Relaxed structures from a DFT study of Te on Rh's site at the coherent twin boundary on (111) in Rh (Fm-3m)

They can include metastable forms and reference structures, such as a clean host or a free molecule. Learned potentials proposed many of the starting structures, and made any amorphous part.

A guest at one site (Rh191Te), relaxed in r2SCAN:
192
Lattice="8.0634 -4.6554 0 0 9.3109 0 0 0 35.1183" pbc="T T T"
Rh 4.032 -2.328 -0.002
Rh 6.702 -2.298 -0.002
Te 0 0 -0.002
Rh 2.722 0 -0.002
Rh 5.376 0 -0.002
Rh 4.032 2.328 -0.002
Rh 6.702 2.298 -0.002
Rh 1.361 2.357 -0.002
Rh 0 4.655 -0.002
Rh 2.688 4.655 -0.002
Rh 5.341 4.655 -0.002
Rh 1.361 6.953 -0.002
Rh 5.375 -3.103 2.204
Rh 1.365 -0.788 2.238
Rh 4.039 -0.781 2.204
Rh 6.72 -0.767 2.204
Rh 5.368 1.548 2.204
Rh 0 1.576 2.238
Rh 2.689 1.552 2.204
Rh 1.343 3.888 2.204
Rh 4.025 3.874 2.204
Rh 6.699 3.868 2.238
Rh 0 6.206 2.204
Rh 2.696 6.204 2.204
Rh 6.719 -3.879 4.41
Rh 2.698 -1.558 4.418
Rh 5.381 -1.552 4.401
Rh 1.344 0.776 4.41
Rh 4.029 0.772 4.401
Rh 6.717 0.781 4.401
Rh 0 3.116 4.418
Rh 2.683 3.103 4.401
Rh 5.365 3.097 4.418
Rh 1.346 5.436 4.401
Rh 4.035 5.427 4.401
Rh 0 7.759 4.41
Rh 4.032 -2.328 6.588
Rh 6.719 -2.328 6.593
Rh 0 0 6.591
Rh 2.688 0.001 6.593
Rh 5.376 0 6.59
Rh 1.345 2.328 6.593
Rh 4.031 2.327 6.588
Rh 6.72 2.327 6.593
Rh 0 4.656 6.588
Rh 2.688 4.655 6.59
Rh 5.375 4.656 6.593
Rh 1.344 6.982 6.593
Rh 5.376 -3.104 8.786
Rh 1.344 -0.776 8.788
Rh 4.032 -0.776 8.789
Rh 6.72 -0.775 8.789
Rh 0 1.552 8.788
Rh 2.688 1.552 8.786
Rh 5.375 1.552 8.789
Rh 1.344 3.88 8.789
Rh 4.031 3.879 8.789
Rh 6.719 3.879 8.788
Rh 0 6.207 8.786
Rh 2.688 6.207 8.789
Rh 4.032 -2.328 10.986
Rh 6.72 -2.327 10.986
Rh 0 0 10.985
Rh 2.688 0 10.986
Rh 5.376 0 10.985
Rh 1.344 2.328 10.986
Rh 4.031 2.328 10.986
Rh 6.719 2.328 10.986
Rh 0 4.656 10.986
Rh 2.688 4.655 10.985
Rh 5.375 4.655 10.986
Rh 1.344 6.983 10.986
Rh 6.719 -3.879 13.17
Rh 2.688 -1.552 13.171
Rh 5.376 -1.552 13.17
Rh 1.344 0.776 13.17
Rh 4.032 0.776 13.17
Rh 6.719 0.776 13.17
Rh 0 3.103 13.171
Rh 2.688 3.104 13.17
Rh 5.376 3.104 13.171
Rh 1.344 5.431 13.17
Rh 4.032 5.431 13.17
Rh 0 7.759 13.17
Rh 5.376 -3.104 15.364
Rh 1.344 -0.776 15.364
Rh 4.032 -0.776 15.364
Rh 6.72 -0.776 15.364
Rh 0 1.552 15.364
Rh 2.687 1.552 15.364
Rh 5.375 1.552 15.364
Rh 1.344 3.88 15.364
Rh 4.032 3.879 15.364
Rh 6.72 3.88 15.364
Rh 0 6.208 15.364
Rh 2.688 6.207 15.364
Rh 4.032 -2.328 17.557
Rh 6.72 -2.328 17.557
Rh 0 0 17.557
Rh 2.688 0 17.557
Rh 5.376 0 17.557
Rh 1.344 2.328 17.557
Rh 4.032 2.328 17.557
Rh 6.72 2.328 17.557
Rh 0 4.655 17.557
Rh 2.688 4.655 17.557
Rh 5.376 4.655 17.557
Rh 1.344 6.983 17.557
Rh 6.72 -3.88 19.75
Rh 2.687 -1.552 19.75
Rh 5.375 -1.552 19.75
Rh 1.344 0.776 19.75
Rh 4.032 0.776 19.75
Rh 6.72 0.776 19.75
Rh 0 3.103 19.75
Rh 2.688 3.103 19.75
Rh 5.376 3.104 19.75
Rh 1.344 5.431 19.75
Rh 4.032 5.432 19.75
Rh 0 7.759 19.75
Rh 5.376 -3.104 21.943
Rh 1.344 -0.776 21.944
Rh 4.032 -0.776 21.943
Rh 6.719 -0.776 21.943
Rh 0 1.552 21.944
Rh 2.688 1.552 21.943
Rh 5.376 1.552 21.943
Rh 1.344 3.88 21.943
Rh 4.032 3.88 21.943
Rh 6.719 3.879 21.944
Rh 0 6.207 21.943
Rh 2.688 6.207 21.943
Rh 4.031 -2.328 24.128
Rh 6.719 -2.328 24.128
Rh 0 0 24.129
Rh 2.688 0 24.128
Rh 5.376 0 24.128
Rh 1.344 2.328 24.128
Rh 4.032 2.328 24.128
Rh 6.72 2.327 24.128
Rh 0 4.655 24.128
Rh 2.688 4.655 24.128
Rh 5.375 4.656 24.128
Rh 1.344 6.983 24.128
Rh 6.719 -3.879 26.326
Rh 2.688 -1.552 26.328
Rh 5.375 -1.552 26.324
Rh 1.344 0.776 26.326
Rh 4.032 0.776 26.324
Rh 6.72 0.775 26.324
Rh 0 3.103 26.328
Rh 2.688 3.104 26.324
Rh 5.376 3.104 26.328
Rh 1.344 5.431 26.324
Rh 4.031 5.432 26.324
Rh 0 7.759 26.326
Rh 4.031 -2.327 28.526
Rh 6.72 -2.327 28.52
Rh 0 0 28.523
Rh 2.688 -0.001 28.52
Rh 5.376 0 28.524
Rh 1.344 2.329 28.52
Rh 4.032 2.328 28.526
Rh 6.719 2.328 28.52
Rh 0 4.655 28.526
Rh 2.688 4.655 28.524
Rh 5.375 4.655 28.52
Rh 1.345 6.983 28.52
Rh 5.365 -3.097 30.695
Rh 1.344 -0.776 30.703
Rh 4.029 -0.772 30.713
Rh 6.717 -0.781 30.713
Rh 0 1.552 30.703
Rh 2.698 1.558 30.695
Rh 5.381 1.552 30.713
Rh 1.346 3.875 30.713
Rh 4.035 3.884 30.713
Rh 6.719 3.879 30.703
Rh 0 6.195 30.695
Rh 2.683 6.208 30.713
Rh 6.699 -3.868 32.875
Rh 2.689 -1.552 32.91
Rh 5.368 -1.548 32.91
Rh 1.365 0.788 32.875
Rh 4.039 0.781 32.91
Rh 6.72 0.767 32.91
Rh 0 3.105 32.91
Rh 2.696 3.107 32.91
Rh 5.375 3.103 32.91
Rh 1.343 5.423 32.91
Rh 4.025 5.437 32.91
Rh 0 7.735 32.875
